Relaxed structures from a DFT study of anatase TiO2 with 2 Lu for Ti and 1 O vacancy in 16 formula units; lowest arrangement found, stress-free

They can include metastable forms, forms that only their symmetry keeps from distorting, and reference structures, such as a clean host or a free molecule. Many lattices were held, and may come from another functional. Learned potentials proposed many of the starting structures, and made any amorphous part.

A crystal, started in the anatase structure (2 Lu, 31 O and 14 Ti atoms), loosely relaxed in PBEsol with the lattice free:
47
Lattice="7.6145 -0.0002 -0.0006 -0.0001 7.5888 -0.0167 -0.001 -0.0208 9.846" pbc="T T T"
Ti 0.003 0.03 0.02
Ti 3.813 0.03 0.018
Ti 3.836 3.82 0.066
Ti 7.573 3.82 0.067
O 3.809 5.728 0.445
O 7.595 5.728 0.445
O 3.806 1.917 0.454
O 7.597 1.917 0.454
O 3.796 3.825 2.044
O 7.608 3.825 2.044
O 3.794 0.033 2.052
O 7.613 0.033 2.052
Ti 3.833 1.943 2.407
Ti 7.568 1.943 2.407
Ti 3.831 5.744 2.389
Ti 7.57 5.744 2.389
O 1.894 1.948 2.804
O 5.701 1.905 2.819
O 1.894 5.726 2.777
O 5.701 5.742 2.814
O 0.023 2.002 4.418
O 3.765 2.002 4.418
O 0.033 5.58 4.397
O 3.755 5.58 4.396
Ti 1.894 1.767 4.698
Ti 1.894 5.834 4.679
Ti 5.701 1.794 4.837
Ti 5.701 5.598 4.818
O 1.894 0.007 5.115
O 5.702 0.007 5.075
O 5.701 3.81 5.161
O 1.894 2.216 6.568
O 1.894 5.397 6.56
O 5.702 5.836 6.74
O 5.702 1.776 6.774
Lu 1.894 0.003 7.323
Ti 5.701 0.01 7.401
Lu 5.701 3.807 7.352
Ti 1.894 3.808 7.587
O 3.88 0.014 7.909
O 7.522 0.014 7.91
O 0.076 3.816 7.981
O 3.712 3.816 7.981
O 1.893 0 9.501
O 5.701 0.001 9.459
O 1.894 3.795 9.536
O 5.701 3.795 9.589

A crystal, started in the anatase structure (2 Lu, 31 O and 14 Ti atoms), loosely relaxed in PBEsol with the lattice free:
47
Lattice="6.9844 0.0628 0.3097 0.0803 7.2103 0.8295 0.4352 1.0293 10.5356" pbc="T T T"
Ti 3.281 0.076 0.242
Ti 3.383 3.757 0.611
Ti 6.773 3.664 0.77
O 2.986 1.963 0.967
O 6.497 1.834 1.177
O 3.054 5.449 1.497
O 6.477 5.541 1.544
O 0.562 3.545 2.24
O 4.349 3.486 2.299
O 0.92 7.007 2.538
Ti 3.888 1.729 2.81
Lu 0.344 1.512 2.949
O 4.092 7.25 2.856
Ti 0.392 5.278 2.969
Lu 3.935 5.211 3.532
O 2.341 1.75 3.8
O 5.327 1.482 3.945
O 1.867 4.918 4.251
O 5.927 5.562 4.305
O 3.889 3.435 5.036
O 7.194 2.793 5.199
Ti 2.056 2.996 5.298
O 3.733 6.359 5.535
O 0.463 6.978 5.508
Ti 5.446 2.682 5.778
Ti 1.971 6.03 5.922
Ti 5.589 6.44 6.175
O 5.011 0.885 6.292
O 5.581 4.571 6.583
O 1.718 4.338 6.677
O 2.248 1.881 6.755
O 5.711 2.555 7.733
O 2.143 6.356 7.863
O 5.963 6.209 8.129
Ti 5.662 4.342 8.498
Ti 2.078 4.627 8.562
O 3.782 4.118 8.938
Ti 2.188 7.943 8.923
Ti 5.603 7.919 9.009
O 7.372 3.978 9.313
O 3.876 7.485 9.604
O 7.373 7.763 9.718
O 2.028 1.559 9.858
O 5.418 1.444 10.115
O 5.507 5.046 10.419
O 1.969 5.178 10.388
Ti 7.247 1.187 10.819

A crystal, started in the anatase structure (2 Lu, 31 O and 14 Ti atoms), relaxed in PBEsol with the lattice free:
47
Lattice="7.5888 -0.0002 -0.0031 -0.0002 7.5964 -0.007 -0.0037 -0.0088 9.839" pbc="T T T"
Lu 0.003 0.001 0.043
O 3.799 1.879 0.24
O 3.798 5.664 0.277
O 0.005 2.16 0.804
O 0.004 5.361 0.78
O 3.798 3.88 1.829
O 3.794 7.452 1.875
O 0.004 7.571 2.251
Lu 3.799 1.885 2.441
Ti 3.797 5.651 2.365
Ti 0.003 5.805 2.639
Ti 0.005 1.733 2.752
O 1.881 5.573 2.899
O 5.714 5.575 2.897
O 1.771 2.18 3.048
O 5.827 2.18 3.045
O 3.799 5.625 4.42
O 0.003 5.585 4.525
O 3.8 1.767 4.631
O 0.004 1.703 4.67
Ti 1.952 5.647 4.929
Ti 5.65 5.647 4.928
Ti 1.946 1.853 5.01
Ti 5.664 1.854 5.009
O 1.915 7.511 5.299
O 5.671 7.511 5.298
O 1.916 3.748 5.364
O 5.68 3.747 5.363
O 1.894 1.849 6.945
O 5.696 1.848 6.945
O 1.892 5.631 6.899
O 5.699 5.632 6.898
Ti 1.927 3.754 7.328
Ti 5.659 3.755 7.328
Ti 1.848 7.526 7.324
Ti 5.645 7.527 7.324
O 3.794 7.497 7.648
O 3.795 3.758 7.713
O 0.001 7.524 7.679
O 0.001 3.735 7.763
O 1.891 3.763 9.308
O 5.699 3.763 9.306
O 1.967 7.562 9.255
O 5.619 7.561 9.258
Ti 0.001 3.736 9.665
Ti 3.794 3.699 9.744
Ti 3.792 7.488 9.716

A crystal, started in the anatase structure (2 Lu, 31 O and 14 Ti atoms), relaxed in r2SCAN+rVV10 with the lattice free:
47
Lattice="7.5961 0 -0.0019 0 7.5971 -0.0056 -0.0022 -0.007 9.8321" pbc="T T T"
Lu 0.002 0.001 0.043
O 3.801 1.873 0.233
O 3.801 5.662 0.277
O 0.004 2.161 0.802
O 0.003 5.358 0.778
O 3.801 3.874 1.832
O 3.798 7.45 1.88
O 0.003 7.569 2.254
Lu 3.802 1.881 2.439
Ti 3.801 5.648 2.359
Ti 0.003 5.801 2.639
Ti 0.004 1.734 2.75
O 1.881 5.564 2.896
O 5.721 5.566 2.894
O 1.771 2.177 3.042
O 5.833 2.177 3.04
O 3.801 5.629 4.421
O 0.003 5.593 4.527
O 3.802 1.778 4.633
O 0.003 1.714 4.671
Ti 1.954 5.648 4.925
Ti 5.652 5.649 4.924
Ti 1.946 1.858 5.008
Ti 5.665 1.858 5.007
O 1.92 7.515 5.294
O 5.677 7.515 5.293
O 1.918 3.751 5.361
O 5.685 3.751 5.361
O 1.898 1.851 6.945
O 5.701 1.851 6.945
O 1.898 5.635 6.898
O 5.701 5.636 6.897
Ti 1.931 3.757 7.326
Ti 5.665 3.758 7.326
Ti 1.871 7.528 7.322
Ti 5.676 7.528 7.322
O 3.799 7.511 7.647
O 3.799 3.764 7.707
O 0.001 7.533 7.667
O 0.001 3.742 7.755
O 1.894 3.763 9.304
O 5.705 3.763 9.303
O 1.967 7.546 9.256
O 5.629 7.546 9.257
Ti 0.001 3.738 9.659
Ti 3.799 3.715 9.74
Ti 3.797 7.507 9.704

A crystal, started in the anatase structure (Lu2Ti14O31), relaxed in LDA with the lattice free:
{"group": "Pm", "cell": {"a": 7.53, "b": 7.527, "c": 9.758, "beta": 90.08}, "sites": [["Lu", "1a", 0.248, 0, 0.2486], ["Lu", "1b", 0.9993, 0.5, 0.005], ["O", "1a", 0.2317, 0, 0.471], ["O", "1a", 0.2463, 0, 0.0245], ["O", "1a", 0.496, 0, 0.7846], ["O", "1a", 0.5102, 0, 0.187], ["O", "1a", 0.7418, 0, 0.4499], ["O", "1a", 0.7452, 0, 0.0292], ["O", "1a", 0.9811, 0, 0.1914], ["O", "1a", 0.9902, 0, 0.7782], ["O", "1b", 0.224, 0.5, 0.4749], ["O", "1b", 0.2831, 0.5, 0.0815], ["O", "1b", 0.493, 0.5, 0.789], ["O", "1b", 0.7071, 0.5, 0.0789], ["O", "1b", 0.7355, 0.5, 0.461], ["O", "1b", 0.9921, 0.5, 0.7811], ["O", "1b", 0.9967, 0.5, 0.2304], ["O", "2c", 0.2442, 0.2509, 0.7065], ["O", "2c", 0.2896, 0.2672, 0.3099], ["O", "2c", 0.4939, 0.2477, 0.5454], ["O", "2c", 0.4963, 0.251, 0.947], ["O", "2c", 0.7326, 0.2525, 0.2949], ["O", "2c", 0.742, 0.2505, 0.702], ["O", "2c", 0.9895, 0.2479, 0.5391], ["O", "2c", 0.9937, 0.2408, 0.9418], ["Ti", "1a", 0.4933, 0, 0.9912], ["Ti", "1a", 0.7438, 0, 0.2411], ["Ti", "1a", 0.9925, 0, 0.9882], ["Ti", "1b", 0.2294, 0.5, 0.2791], ["Ti", "1b", 0.4931, 0.5, 0.9824], ["Ti", "1b", 0.7635, 0.5, 0.2686], ["Ti", "2c", 0.2441, 0.2453, 0.5092], ["Ti", "2c", 0.4946, 0.2459, 0.7453], ["Ti", "2c", 0.7434, 0.2438, 0.5014], ["Ti", "2c", 0.9912, 0.2504, 0.7452]]}
